Relaxed structures from a DFT study of these cases:
- aniline adsorbed on bare RuO2(110)
- the reaction aniline → NHPh* + H* (by N-H scission) on bare RuO2(110)
- the reaction aniline → C6H6N* + H* (by C-H scission) on bare RuO2(110)

They can include metastable forms and reference structures, such as a clean host or a free molecule. Learned potentials proposed many of the starting structures, and made any amorphous part.

A slab (72 O and 36 Ru atoms, net moment 10.1 μB), relaxed in r2SCAN+rVV10 with the first 36 atoms held:
108
Lattice="11.253 0 0 -4.1649 10.4539 0 0 0 30" pbc="T T F"
O 0 0 6
O 8.683 1.742 6
O 6.114 3.484 6
O 3.544 5.227 6
O 0.975 6.969 6
O -1.594 8.711 6
O 2.367 0.725 7.229
Ru 4.341 0.871 7.229
Ru 9.967 0.871 7.229
O 6.316 1.017 7.229
O -0.202 2.467 7.229
Ru 1.772 2.613 7.229
Ru 7.398 2.613 7.229
O 3.746 2.759 7.229
O 8.481 4.21 7.229
Ru -0.797 4.356 7.229
Ru 4.829 4.356 7.229
O 1.177 4.501 7.229
O 5.911 5.952 7.229
Ru 2.26 6.098 7.229
Ru 7.886 6.098 7.229
O -1.392 6.244 7.229
O 3.342 7.694 7.229
Ru -0.31 7.84 7.229
Ru 5.316 7.84 7.229
O 7.29 7.986 7.229
O 0.773 9.436 7.229
Ru -2.879 9.582 7.229
Ru 2.747 9.582 7.229
O 4.721 9.728 7.229
O 0 0 8.457
O 8.683 1.742 8.457
O 6.114 3.484 8.457
O 3.544 5.227 8.457
O 0.975 6.969 8.457
O -1.594 8.711 8.457
O 4.342 0.871 9.102
O 1.772 2.613 9.102
O -0.797 4.356 9.102
O 7.886 6.098 9.102
O 5.316 7.84 9.102
O 2.747 9.583 9.102
Ru 5.627 0 10.327
Ru 3.057 1.742 10.327
Ru 0.487 3.484 10.327
Ru -2.082 5.227 10.327
Ru 6.601 6.969 10.327
Ru 4.031 8.711 10.327
Ru 0 0 10.417
O 1.975 0.145 10.38
O 6.709 1.596 10.38
Ru 8.683 1.742 10.417
O -0.595 1.888 10.38
O 4.14 3.339 10.38
Ru 6.114 3.484 10.417
O 8.088 3.63 10.38
O 1.57 5.081 10.38
Ru 3.544 5.227 10.418
O 5.519 5.372 10.38
O -1 6.823 10.38
Ru 0.975 6.969 10.417
O 2.949 7.115 10.38
O 7.684 8.566 10.38
Ru -1.595 8.711 10.418
O 0.379 8.857 10.38
O 5.114 10.308 10.38
O 4.342 0.871 11.567
O 1.772 2.613 11.567
O -0.798 4.355 11.567
O 7.886 6.098 11.567
O 5.316 7.84 11.567
O 2.747 9.583 11.567
O 0 0 12.342
O 8.683 1.742 12.343
O 6.114 3.484 12.342
O 3.544 5.227 12.343
O 0.975 6.969 12.342
O -1.595 8.711 12.343
Ru 4.342 0.871 13.42
Ru 1.772 2.614 13.42
Ru -0.798 4.355 13.42
Ru 7.886 6.098 13.42
Ru 5.316 7.84 13.42
Ru 2.747 9.583 13.42
O 2.38 0.744 13.611
O 6.303 0.998 13.611
O -0.189 2.486 13.611
O 3.734 2.74 13.611
O 8.494 4.229 13.611
O 1.164 4.482 13.611
O 5.925 5.971 13.611
O -1.406 6.224 13.611
O 3.355 7.714 13.611
O 7.277 7.967 13.611
O 0.785 9.456 13.611
O 4.708 9.709 13.611
Ru 9.969 0.871 13.662
Ru 7.398 2.614 13.662
Ru 4.83 4.355 13.662
Ru 2.259 6.098 13.662
Ru -0.31 7.84 13.662
Ru -2.88 9.583 13.662
O 0 0 14.777
O 8.683 1.742 14.775
O 6.114 3.485 14.778
O 3.544 5.226 14.775
O 0.975 6.969 14.777
O -1.595 8.711 14.775

A slab (6 C, 7 H, 1 N, 72 O and 36 Ru atoms, net moment 8.8 μB), relaxed in r2SCAN+rVV10 with the first 36 atoms held:
122
Lattice="11.253 0 0 -4.1649 10.4539 0 0 0 30" pbc="T T F"
O 0 0 6
O 8.683 1.742 6
O 6.114 3.484 6
O 3.544 5.227 6
O 0.975 6.969 6
O -1.594 8.711 6
O 2.367 0.725 7.229
Ru 4.341 0.871 7.229
Ru 9.968 0.871 7.229
O 6.316 1.017 7.229
O -0.202 2.468 7.229
Ru 1.772 2.613 7.229
Ru 7.398 2.613 7.229
O 3.746 2.759 7.229
O 8.481 4.21 7.229
Ru -0.797 4.356 7.229
Ru 4.829 4.356 7.229
O 1.177 4.501 7.229
O 5.911 5.952 7.229
Ru 2.26 6.098 7.229
Ru 7.886 6.098 7.229
O -1.392 6.244 7.229
O 3.342 7.694 7.229
Ru -0.31 7.84 7.229
Ru 5.316 7.84 7.229
O 7.29 7.986 7.229
O 0.773 9.436 7.229
Ru -2.879 9.582 7.229
Ru 2.747 9.582 7.229
O 4.721 9.728 7.229
O 0 0 8.457
O 8.683 1.742 8.457
O 6.114 3.484 8.457
O 3.544 5.227 8.457
O 0.975 6.969 8.457
O -1.594 8.711 8.457
O 4.341 0.873 9.102
O 1.774 2.613 9.103
O -0.789 4.36 9.101
O 7.892 6.107 9.104
O 5.321 7.849 9.102
O 2.748 9.591 9.104
Ru 5.625 0.002 10.325
Ru 3.059 1.744 10.33
Ru 0.49 3.485 10.33
Ru -2.077 5.229 10.321
Ru 6.597 6.982 10.332
Ru 4.041 8.712 10.329
Ru 0.004 0.007 10.421
O 1.979 0.149 10.383
O 6.707 1.602 10.383
Ru 8.682 1.75 10.413
O -0.597 1.894 10.383
O 4.142 3.341 10.379
Ru 6.114 3.492 10.41
O 8.088 3.636 10.368
O 1.576 5.081 10.387
Ru 3.551 5.229 10.413
O 5.522 5.379 10.364
O -0.992 6.826 10.395
Ru 0.984 6.97 10.416
O 2.956 7.117 10.37
O 7.687 8.573 10.392
Ru -1.59 8.715 10.421
O 0.385 8.856 10.383
O 5.116 10.314 10.395
O 7.888 6.091 11.545
O 4.339 0.872 11.573
O 1.773 2.611 11.573
O -0.794 4.354 11.568
O 5.3 7.837 11.571
O 2.748 9.581 11.556
O 6.11 3.511 12.342
O 3.575 5.238 12.345
O 0.015 0.039 12.351
O 8.655 1.791 12.353
O 1.029 6.961 12.36
O -1.561 8.733 12.353
Ru 4.343 0.884 13.427
Ru 1.781 2.621 13.427
Ru -0.78 4.361 13.422
Ru 7.912 6.128 13.399
O 7.314 8.01 13.419
Ru 2.742 9.601 13.409
Ru 5.342 7.874 13.471
Ru 9.908 0.919 13.596
O 6.294 1.017 13.632
O -0.195 2.481 13.623
O 3.739 2.755 13.625
O 8.507 4.26 13.644
O 1.189 4.48 13.638
O 5.964 5.994 13.613
O -1.368 6.243 13.57
Ru -0.245 7.807 13.61
O 0.782 9.45 13.622
Ru -2.868 9.587 13.558
O 4.703 9.756 13.56
O 2.375 0.739 13.655
Ru 7.377 2.655 13.692
Ru 4.851 4.379 13.668
Ru 2.309 6.098 13.693
O 3.37 7.744 13.651
O 8.62 1.786 14.793
O 6.109 3.524 14.832
O 3.609 5.262 14.838
O 1.04 6.928 14.796
O -1.607 8.645 14.875
O 7.028 10.403 14.855
N 5.519 7.845 15.686
H 5.393 6.85 15.869
H 7.844 6.522 16.08
H 4.733 8.357 16.079
C 6.78 8.359 16.097
C 7.887 7.609 16.169
C -2.023 8.288 16.221
C 6.867 9.868 16.177
H -1.254 7.618 16.612
H 5.934 10.285 16.578
C -2.085 9.58 16.988
C -3.193 10.313 16.975
H 0.927 0.844 17.425
H -1.171 9.935 17.452

A slab (6 C, 7 H, 1 N, 72 O and 36 Ru atoms, net moment 10 μB), relaxed in r2SCAN+rVV10 with the first 36 atoms held:
122
Lattice="11.253 0 0 -4.1649 10.4539 0 0 0 30" pbc="T T F"
O 0 0 6
O 8.683 1.742 6
O 6.114 3.484 6
O 3.544 5.227 6
O 0.975 6.969 6
O -1.594 8.711 6
O 2.367 0.725 7.229
Ru 4.341 0.871 7.229
Ru 9.968 0.871 7.229
O 6.316 1.017 7.229
O -0.202 2.468 7.229
Ru 1.772 2.613 7.229
Ru 7.398 2.613 7.229
O 3.746 2.759 7.229
O 8.481 4.21 7.229
Ru -0.797 4.356 7.229
Ru 4.829 4.356 7.229
O 1.177 4.501 7.229
O 5.911 5.952 7.229
Ru 2.26 6.098 7.229
Ru 7.886 6.098 7.229
O -1.392 6.244 7.229
O 3.342 7.694 7.229
Ru -0.31 7.84 7.229
Ru 5.316 7.84 7.229
O 7.29 7.986 7.229
O 0.773 9.436 7.229
Ru -2.879 9.582 7.229
Ru 2.747 9.582 7.229
O 4.721 9.728 7.229
O 0 0 8.457
O 8.683 1.742 8.457
O 6.114 3.484 8.457
O 3.544 5.227 8.457
O 0.975 6.969 8.457
O -1.594 8.711 8.457
O 4.334 0.872 9.106
O 1.772 2.609 9.111
O -0.797 4.351 9.103
O 7.884 6.096 9.101
O 5.315 7.837 9.101
O 2.745 9.579 9.101
Ru 5.616 0.004 10.326
Ru 3.059 1.738 10.349
Ru 0.492 3.479 10.334
Ru 9.17 5.223 10.322
Ru 6.6 6.966 10.327
Ru 4.03 8.709 10.321
O 1.974 0.142 10.392
O 6.708 1.594 10.37
Ru 8.681 1.74 10.414
O -0.597 1.886 10.383
O 4.139 3.337 10.382
Ru 6.114 3.481 10.416
O 8.088 3.627 10.378
O 1.568 5.08 10.377
Ru 3.542 5.225 10.416
O 5.517 5.37 10.385
O -1.001 6.818 10.372
Ru 0.972 6.968 10.414
O 2.946 7.114 10.381
O 7.682 8.563 10.381
Ru -1.595 8.706 10.416
O 0.377 8.856 10.377
O 5.111 10.306 10.372
Ru 7.085 10.452 10.414
O 4.361 0.874 11.577
O 1.77 2.623 11.589
O -0.798 4.353 11.562
O 7.886 6.095 11.565
O 5.315 7.838 11.565
O 2.742 9.587 11.553
O 8.671 1.735 12.343
O 6.121 3.471 12.341
O 3.535 5.229 12.34
O 0.96 6.962 12.343
O -1.59 8.682 12.343
O 7.06 10.441 12.338
Ru -0.804 4.352 13.414
Ru 7.881 6.088 13.416
Ru 5.311 7.832 13.418
Ru 2.74 9.577 13.402
O 2.358 0.724 13.497
Ru 4.322 0.867 13.48
Ru 1.767 2.608 13.477
O 6.299 0.985 13.645
O -0.207 2.484 13.61
O 3.731 2.744 13.555
O 8.489 4.22 13.618
Ru 4.823 4.344 13.633
O 1.152 4.486 13.612
O 5.922 5.961 13.606
O -1.411 6.219 13.637
O 3.347 7.71 13.605
O 7.277 7.956 13.613
O 0.789 9.44 13.607
Ru -2.887 9.572 13.611
O 4.697 9.703 13.616
Ru 9.951 0.87 13.659
Ru 7.394 2.601 13.67
Ru 2.248 6.094 13.658
Ru -0.304 7.83 13.671
O 8.676 1.738 14.798
O 6.112 3.47 14.779
O 3.544 5.234 14.751
O 0.974 6.97 14.802
O -1.569 8.746 14.783
O 7.069 10.436 14.755
N 4.026 0.774 15.659
H 1.342 1.182 15.659
H -0.668 10.347 15.7
C 1.937 2.018 16.018
H 4.931 0.651 16.102
C 3.323 1.885 16.219
H 0.207 3.225 16.379
C 1.282 3.152 16.513
C 4.022 2.869 16.902
H 5.095 2.782 17.026
C 1.983 4.144 17.178
C 3.35 3.987 17.38
H 1.477 5.034 17.529
H 3.911 4.757 17.894

A slab (6 C, 7 H, 1 N, 72 O and 36 Ru atoms, net moment 10 μB), relaxed in r2SCAN+rVV10 with the first 36 atoms held:
122
Lattice="11.253 0 0 -4.1649 10.4539 0 0 0 30" pbc="T T F"
O 0 0 6
O 8.683 1.742 6
O 6.114 3.484 6
O 3.544 5.227 6
O 0.975 6.969 6
O -1.594 8.711 6
O 2.367 0.725 7.229
Ru 4.341 0.871 7.229
Ru 9.968 0.871 7.229
O 6.316 1.017 7.229
O -0.202 2.468 7.229
Ru 1.772 2.613 7.229
Ru 7.398 2.613 7.229
O 3.746 2.759 7.229
O 8.481 4.21 7.229
Ru -0.797 4.356 7.229
Ru 4.829 4.356 7.229
O 1.177 4.501 7.229
O 5.911 5.952 7.229
Ru 2.26 6.098 7.229
Ru 7.886 6.098 7.229
O -1.392 6.244 7.229
O 3.342 7.694 7.229
Ru -0.31 7.84 7.229
Ru 5.316 7.84 7.229
O 7.29 7.986 7.229
O 0.773 9.436 7.229
Ru -2.879 9.582 7.229
Ru 2.747 9.582 7.229
O 4.721 9.728 7.229
O 0 0 8.457
O 8.683 1.742 8.457
O 6.114 3.484 8.457
O 3.544 5.227 8.457
O 0.975 6.969 8.457
O -1.594 8.711 8.457
O 4.346 0.873 9.111
O 1.777 2.614 9.103
O -0.796 4.358 9.101
O 7.889 6.1 9.101
O 5.319 7.843 9.101
O 2.743 9.589 9.106
Ru 5.631 0 10.349
Ru 3.064 1.74 10.334
Ru 0.491 3.487 10.322
Ru -2.08 5.229 10.327
Ru 6.603 6.971 10.321
Ru 4.023 8.72 10.326
Ru 0 0.003 10.414
O 1.975 0.148 10.377
O 6.712 1.599 10.393
Ru 8.689 1.745 10.415
O -0.591 1.891 10.371
O 4.141 3.341 10.383
Ru 6.115 3.489 10.414
O 8.09 3.633 10.381
O 1.572 5.082 10.378
Ru 3.546 5.23 10.414
O 5.519 5.376 10.372
O -0.997 6.826 10.385
Ru 0.978 6.97 10.416
O 2.951 7.117 10.369
O 7.684 8.569 10.381
Ru -1.594 8.714 10.415
O 0.381 8.858 10.383
O 5.114 10.31 10.377
O 4.332 0.87 11.589
O 1.774 2.615 11.562
O -0.794 4.357 11.565
O 7.887 6.1 11.565
O 5.31 7.843 11.553
O 2.751 9.564 11.576
O 0.001 0.017 12.343
O 8.713 1.748 12.342
O 6.115 3.516 12.339
O 3.547 5.242 12.342
O 0.991 6.967 12.341
O -1.6 8.72 12.339
Ru 1.773 2.62 13.414
Ru -0.79 4.364 13.416
Ru 7.891 6.106 13.418
Ru 5.32 7.849 13.402
Ru 4.346 0.879 13.477
O 6.315 1.027 13.496
Ru 2.743 9.602 13.48
O 2.373 0.754 13.611
O -0.186 2.494 13.637
Ru 7.406 2.624 13.61
O 3.729 2.758 13.61
O 8.504 4.233 13.612
O 1.171 4.49 13.618
O 5.926 5.985 13.616
O -1.397 6.232 13.605
O 3.365 7.722 13.646
Ru -0.302 7.85 13.632
O 7.278 7.976 13.604
O 0.78 9.457 13.555
O 4.724 9.712 13.607
Ru 9.979 0.87 13.672
Ru 4.823 4.373 13.66
Ru 2.271 6.106 13.671
Ru -2.88 9.595 13.656
O 11.25 0.001 14.799
O 8.662 1.705 14.786
O 6.123 3.51 14.752
O 3.545 5.235 14.803
O 0.989 6.975 14.776
O -1.604 8.708 14.752
H 7.507 0.276 15.7
H 5.513 1.801 15.657
N 2.719 9.912 15.659
C 4.956 0.939 16.016
H 3.168 9.117 16.102
C 1.426 10.155 16.217
H 3.195 2.1 16.374
C 3.659 1.128 16.508
C 0.77 9.141 16.899
H 1.247 8.176 17.023
C 2.996 0.11 17.173
C -0.518 9.352 17.374
H 1.981 0.251 17.522
H -1.027 8.545 17.887

A slab (6 C, 7 H, 1 N, 72 O and 36 Ru atoms, net moment 9.5 μB), relaxed in r2SCAN+rVV10 with the first 36 atoms held:
122
Lattice="11.253 0 0 -4.1649 10.4539 0 0 0 30" pbc="T T F"
O 0 0 6
O 8.683 1.742 6
O 6.114 3.484 6
O 3.544 5.227 6
O 0.975 6.969 6
O -1.594 8.711 6
O 2.367 0.725 7.229
Ru 4.341 0.871 7.229
Ru 9.968 0.871 7.229
O 6.316 1.017 7.229
O -0.202 2.468 7.229
Ru 1.772 2.613 7.229
Ru 7.398 2.613 7.229
O 3.746 2.759 7.229
O 8.481 4.21 7.229
Ru -0.797 4.356 7.229
Ru 4.829 4.356 7.229
O 1.177 4.501 7.229
O 5.911 5.952 7.229
Ru 2.26 6.098 7.229
Ru 7.886 6.098 7.229
O -1.392 6.244 7.229
O 3.342 7.694 7.229
Ru -0.31 7.84 7.229
Ru 5.316 7.84 7.229
O 7.29 7.986 7.229
O 0.773 9.436 7.229
Ru -2.879 9.582 7.229
Ru 2.747 9.582 7.229
O 4.721 9.728 7.229
O 0 0 8.457
O 8.683 1.742 8.457
O 6.114 3.484 8.457
O 3.544 5.227 8.457
O 0.975 6.969 8.457
O -1.594 8.711 8.457
O 4.351 0.881 9.103
O 1.781 2.622 9.101
O -0.793 4.366 9.099
O 7.882 6.112 9.105
O 5.32 7.851 9.119
O 2.764 9.588 9.111
Ru 5.646 0 10.334
Ru 3.065 1.747 10.325
Ru 0.492 3.491 10.326
Ru -2.083 5.234 10.317
Ru 0.01 0.007 10.398
O 1.986 0.152 10.357
O 6.712 1.606 10.39
Ru 8.685 1.754 10.401
O -0.591 1.898 10.366
O 4.148 3.345 10.401
Ru 6.123 3.494 10.421
O 8.091 3.64 10.361
O 1.574 5.087 10.386
Ru 3.551 5.235 10.414
O 5.521 5.381 10.381
O -0.999 6.832 10.386
Ru 0.979 6.978 10.405
Ru 6.587 6.99 10.357
O 2.954 7.122 10.373
O 7.69 8.573 10.394
Ru -1.587 8.722 10.41
Ru 4.04 8.712 10.373
O 0.387 8.864 10.363
O 5.119 10.313 10.398
O 4.345 0.862 11.569
O 1.773 2.613 11.564
O -0.799 4.358 11.561
O 7.871 6.083 11.557
O 5.322 7.822 11.631
O 2.723 9.579 11.582
O 0.071 0.049 12.304
O 8.679 1.807 12.316
O 3.568 5.26 12.343
O 0.986 6.995 12.326
O 6.14 3.537 12.387
O -1.541 8.75 12.358
Ru 4.356 0.889 13.425
Ru 1.792 2.631 13.416
Ru -0.79 4.385 13.411
Ru 7.9 6.11 13.409
O 4.767 9.775 13.395
Ru 9.994 0.918 13.461
O 7.355 7.978 13.488
Ru 2.808 9.62 13.523
O 6.318 1.038 13.562
O -0.185 2.514 13.6
Ru 7.362 2.635 13.634
O 3.743 2.763 13.615
O 1.175 4.497 13.575
Ru 2.264 6.122 13.617
O -1.395 6.246 13.589
O 3.329 7.744 13.561
Ru -2.834 9.568 13.591
O 2.383 0.748 13.65
O 8.502 4.221 13.692
Ru 4.83 4.403 13.702
O 5.957 6.011 13.73
Ru -0.279 7.856 13.678
Ru 5.344 7.906 13.652
O 0.83 9.484 13.714
O 6.057 3.499 14.802
O 3.503 5.255 14.812
O 0.946 6.912 14.793
O -1.553 8.675 14.783
O 11.124 0.102 14.88
O 8.765 1.488 14.923
C 5.956 8.573 15.668
C 3.384 9.931 15.723
C 4.782 7.851 15.84
H 6.909 8.08 15.835
C 6.026 10.061 15.847
C 8.777 0.392 15.855
H 4.798 6.795 16.086
C 3.542 8.569 16.088
H 2.487 10.398 16.133
H 2.607 6.857 16.564
N 2.566 7.864 16.649
H 1.629 8.24 16.65
H 8.709 0.859 16.845
H 6.474 10.243 16.834

A slab (6 C, 7 H, 1 N, 72 O and 36 Ru atoms, net moment 10 μB), relaxed in r2SCAN+rVV10 with the first 36 atoms held:
122
Lattice="11.253 0 0 -4.1649 10.4539 0 0 0 30" pbc="T T F"
O 0 0 6
O 8.683 1.742 6
O 6.114 3.484 6
O 3.544 5.227 6
O 0.975 6.969 6
O -1.594 8.711 6
O 2.367 0.725 7.229
Ru 4.341 0.871 7.229
Ru 9.968 0.871 7.229
O 6.316 1.017 7.229
O -0.202 2.468 7.229
Ru 1.772 2.613 7.229
Ru 7.398 2.613 7.229
O 3.746 2.759 7.229
O 8.481 4.21 7.229
Ru -0.797 4.356 7.229
Ru 4.829 4.356 7.229
O 1.177 4.501 7.229
O 5.911 5.952 7.229
Ru 2.26 6.098 7.229
Ru 7.886 6.098 7.229
O -1.392 6.244 7.229
O 3.342 7.694 7.229
Ru -0.31 7.84 7.229
Ru 5.316 7.84 7.229
O 7.29 7.986 7.229
O 0.773 9.436 7.229
Ru -2.879 9.582 7.229
Ru 2.747 9.582 7.229
O 4.721 9.728 7.229
O 0 0 8.457
O 8.683 1.742 8.457
O 6.114 3.484 8.457
O 3.544 5.227 8.457
O 0.975 6.969 8.457
O -1.594 8.711 8.457
O 4.35 0.869 9.118
O 1.779 2.608 9.102
O -0.802 4.355 9.098
O 7.885 6.094 9.1
O 5.315 7.84 9.1
O 2.738 9.589 9.112
Ru 3.077 1.737 10.343
Ru 0.482 3.479 10.314
Ru 9.169 5.225 10.329
Ru 6.601 6.966 10.319
Ru 4.023 8.716 10.326
Ru 5.621 0.004 10.371
O 1.979 0.146 10.376
O 6.708 1.598 10.398
Ru 8.684 1.739 10.413
O -0.596 1.883 10.372
O 4.14 3.342 10.386
Ru 6.114 3.486 10.429
O 8.089 3.628 10.387
O 1.565 5.076 10.366
Ru 3.54 5.23 10.403
O 5.515 5.375 10.384
O -1.004 6.823 10.383
Ru 0.973 6.966 10.412
O 2.945 7.119 10.366
O 7.683 8.563 10.367
Ru -1.599 8.713 10.416
O 0.379 8.857 10.397
O 5.117 10.306 10.376
Ru -4.162 10.451 10.411
O 1.76 2.597 11.538
O 4.329 0.88 11.619
O -0.804 4.348 11.567
O 7.883 6.094 11.567
O 5.318 7.844 11.552
O 2.779 9.587 11.582
O 8.715 1.725 12.347
O 3.509 5.254 12.328
O 0.975 6.943 12.33
O -1.632 8.718 12.341
O -4.154 10.442 12.339
O 6.12 3.495 12.351
Ru 1.762 2.615 13.383
Ru -0.811 4.345 13.42
Ru 7.882 6.095 13.42
Ru 5.318 7.823 13.401
O 6.333 1.008 13.53
O 3.7 2.803 13.46
O 0.783 9.422 13.482
Ru 2.734 9.565 13.479
Ru 4.368 0.889 13.604
O -0.186 2.472 13.624
Ru 7.425 2.572 13.583
O 8.472 4.213 13.635
Ru 4.772 4.375 13.571
O 1.145 4.478 13.623
O 5.911 5.949 13.619
O -1.407 6.222 13.601
O 3.37 7.677 13.578
Ru -0.32 7.838 13.58
O 7.274 7.963 13.637
O 2.375 0.768 13.669
Ru 9.99 0.842 13.687
Ru 2.244 6.093 13.681
Ru -2.885 9.597 13.68
O 4.712 9.682 13.671
O 8.747 1.707 14.774
O 3.486 5.243 14.798
O 0.998 6.996 14.816
O -1.603 8.728 14.761
O 7.088 10.444 14.836
O 6.007 3.399 14.869
H 1.738 8.337 15.53
C 4.401 1.671 15.705
N 2.381 9.157 15.675
C 4.708 0.31 15.788
H 3.368 1.976 15.833
H -0.244 10.01 15.801
C 5.446 2.726 16.027
H 3.269 8.892 16.088
C 1.89 10.377 16.08
H 4.96 3.523 16.603
C 6.928 0.852 16.705
C 6.614 2.164 16.762
H 7.885 0.501 17.074
H 7.303 2.872 17.205

A slab (6 C, 7 H, 1 N, 72 O and 36 Ru atoms, net moment 10 μB), relaxed in r2SCAN+rVV10 with the first 36 atoms held:
122
Lattice="11.253 0 0 -4.1649 10.4539 0 0 0 30" pbc="T T F"
O 0 0 6
O 8.683 1.742 6
O 6.114 3.484 6
O 3.544 5.227 6
O 0.975 6.969 6
O -1.594 8.711 6
O 2.367 0.725 7.229
Ru 4.341 0.871 7.229
Ru 9.968 0.871 7.229
O 6.316 1.017 7.229
O -0.202 2.468 7.229
Ru 1.772 2.613 7.229
Ru 7.398 2.613 7.229
O 3.746 2.759 7.229
O 8.481 4.21 7.229
Ru -0.797 4.356 7.229
Ru 4.829 4.356 7.229
O 1.177 4.501 7.229
O 5.911 5.952 7.229
Ru 2.26 6.098 7.229
Ru 7.886 6.098 7.229
O -1.392 6.244 7.229
O 3.342 7.694 7.229
Ru -0.31 7.84 7.229
Ru 5.316 7.84 7.229
O 7.29 7.986 7.229
O 0.773 9.436 7.229
Ru -2.879 9.582 7.229
Ru 2.747 9.582 7.229
O 4.721 9.728 7.229
O 0 0 8.457
O 8.683 1.742 8.457
O 6.114 3.484 8.457
O 3.544 5.227 8.457
O 0.975 6.969 8.457
O -1.594 8.711 8.457
O 4.344 0.873 9.101
O 1.775 2.615 9.101
O -0.795 4.359 9.101
O 7.883 6.105 9.106
O 5.32 7.843 9.111
O 2.752 9.583 9.103
Ru 5.63 0.002 10.322
Ru 3.059 1.745 10.327
Ru 0.489 3.487 10.321
Ru 9.163 5.235 10.326
Ru 6.606 6.969 10.349
Ru 4.038 8.709 10.335
Ru 0.001 0.004 10.414
O 1.977 0.148 10.381
O 6.712 1.598 10.378
Ru 8.685 1.746 10.413
O -0.594 1.892 10.372
O 4.142 3.341 10.385
Ru 6.117 3.486 10.416
O 8.09 3.633 10.369
O 1.57 5.085 10.381
Ru 3.545 5.23 10.415
O 5.52 5.374 10.382
O -0.999 6.826 10.377
Ru 0.975 6.973 10.414
O 2.95 7.117 10.377
O 7.687 8.568 10.392
Ru -1.59 8.714 10.415
O 0.383 8.861 10.371
O 5.116 10.31 10.383
O 4.345 0.873 11.565
O 1.774 2.615 11.565
O -0.803 4.359 11.553
O 7.89 6.079 11.577
O 5.307 7.84 11.589
O 2.749 9.584 11.562
O 0.002 0.032 12.339
O 8.686 1.757 12.342
O 6.131 3.483 12.342
O 3.54 5.235 12.339
O 0.976 6.987 12.344
O -1.566 8.718 12.341
Ru 4.35 0.88 13.416
Ru 1.778 2.621 13.418
Ru -0.793 4.365 13.402
Ru 2.748 9.59 13.414
Ru 7.882 6.117 13.48
Ru 5.321 7.849 13.477
O 7.29 7.996 13.497
O 2.391 0.749 13.612
O 6.311 1.006 13.618
O -0.187 2.501 13.616
O 3.743 2.748 13.605
O 8.505 4.238 13.646
Ru 4.838 4.366 13.633
O 1.165 4.492 13.604
O 5.92 5.973 13.556
O -1.389 6.228 13.607
O 3.348 7.724 13.612
O 0.789 9.464 13.637
Ru -2.872 9.594 13.611
O 4.704 9.728 13.609
Ru 9.963 0.889 13.66
Ru 7.41 2.622 13.671
Ru 2.26 6.11 13.657
Ru -0.3 7.84 13.671
O 0.009 0.026 14.753
O 8.685 1.751 14.802
O 6.129 3.492 14.776
O 3.536 5.223 14.752
O 0.974 6.97 14.798
O -1.616 8.676 14.786
N 7.86 6.425 15.659
H -2.769 7.241 15.702
H 6.498 8.772 15.663
C 5.938 7.912 16.02
H 8.307 5.628 16.102
C 6.567 6.67 16.218
H 4.181 9.079 16.38
C 4.641 8.105 16.511
C 5.907 5.657 16.896
H 6.379 4.69 17.017
C 3.973 7.087 17.171
C 4.618 5.872 17.37
H 2.958 7.231 17.518
H 4.105 5.066 17.878

A slab (6 C, 7 H, 1 N, 72 O and 36 Ru atoms, net moment 9.1 μB), relaxed in r2SCAN+rVV10 with the first 36 atoms held:
122
Lattice="11.253 0 0 -4.1649 10.4539 0 0 0 30" pbc="T T F"
O 0 0 6
O 8.683 1.742 6
O 6.114 3.484 6
O 3.544 5.227 6
O 0.975 6.969 6
O -1.594 8.711 6
O 2.367 0.725 7.229
Ru 4.341 0.871 7.229
Ru 9.968 0.871 7.229
O 6.316 1.017 7.229
O -0.202 2.468 7.229
Ru 1.772 2.613 7.229
Ru 7.398 2.613 7.229
O 3.746 2.759 7.229
O 8.481 4.21 7.229
Ru -0.797 4.356 7.229
Ru 4.829 4.356 7.229
O 1.177 4.501 7.229
O 5.911 5.952 7.229
Ru 2.26 6.098 7.229
Ru 7.886 6.098 7.229
O -1.392 6.244 7.229
O 3.342 7.694 7.229
Ru -0.31 7.84 7.229
Ru 5.316 7.84 7.229
O 7.29 7.986 7.229
O 0.773 9.436 7.229
Ru -2.879 9.582 7.229
Ru 2.747 9.582 7.229
O 4.721 9.728 7.229
O 0 0 8.457
O 8.683 1.742 8.457
O 6.114 3.484 8.457
O 3.544 5.227 8.457
O 0.975 6.969 8.457
O -1.594 8.711 8.457
O 4.341 0.871 9.103
O 1.774 2.616 9.103
O -0.799 4.358 9.101
O 7.883 6.094 9.103
O 5.313 7.834 9.102
O 2.746 9.576 9.102
Ru 5.615 0.004 10.326
Ru 3.049 1.749 10.339
Ru 0.506 3.475 10.334
Ru -2.081 5.223 10.323
Ru 6.599 6.964 10.33
Ru 4.029 8.707 10.325
O 1.971 0.148 10.375
O 6.712 1.592 10.375
Ru 8.687 1.737 10.414
O -0.592 1.886 10.372
O 4.139 3.338 10.384
Ru 6.117 3.48 10.415
O 8.092 3.625 10.381
O 1.57 5.081 10.384
Ru 3.544 5.226 10.429
O 5.52 5.369 10.39
O -1.004 6.822 10.377
Ru 0.97 6.969 10.413
O 2.944 7.115 10.388
O 7.678 8.563 10.374
Ru -1.601 8.711 10.412
O 0.373 8.857 10.38
O 5.111 10.303 10.369
Ru 7.085 10.451 10.41
O 4.358 0.871 11.567
O 1.757 2.619 11.568
O -0.787 4.349 11.561
O 7.886 6.094 11.57
O 5.315 7.837 11.571
O 2.739 9.586 11.559
O 8.699 1.725 12.344
O 6.143 3.461 12.348
O -1.621 8.704 12.337
O 7.063 10.439 12.338
O 3.549 5.242 12.35
O 0.939 6.969 12.353
Ru -0.788 4.347 13.413
Ru 7.884 6.085 13.422
Ru 5.309 7.829 13.424
Ru 2.734 9.579 13.411
O 2.346 0.733 13.508
Ru 4.316 0.887 13.47
O 3.752 2.769 13.512
O 6.298 0.987 13.637
Ru 1.784 2.6 13.59
O 8.507 4.215 13.622
Ru 4.861 4.325 13.586
O 1.181 4.494 13.618
O 5.918 5.948 13.606
Ru 2.221 6.117 13.601
O -1.414 6.22 13.629
O 3.337 7.701 13.593
O 7.268 7.952 13.639
O 0.772 9.458 13.609
Ru -2.898 9.585 13.643
O 4.697 9.695 13.631
Ru 9.969 0.866 13.678
O -0.186 2.483 13.662
Ru 7.421 2.584 13.684
Ru -0.335 7.854 13.676
O 8.69 1.714 14.818
O 6.148 3.434 14.765
O 0.928 7.005 14.767
O -1.604 8.758 14.81
O 7.089 10.449 14.792
O 3.571 5.26 14.888
N 3.953 0.857 15.592
C 2.072 2.549 15.641
H 3.2 4.722 15.602
H -0.678 10.392 15.639
H 0.488 3.956 16.009
H 4.833 0.774 16.095
C 3.117 1.849 16.275
C 1.304 3.394 16.454
C 3.39 2.038 17.628
C 1.561 3.573 17.808
H 4.211 1.495 18.086
C 2.624 2.902 18.396
H 0.942 4.244 18.391
H 2.854 3.04 19.445
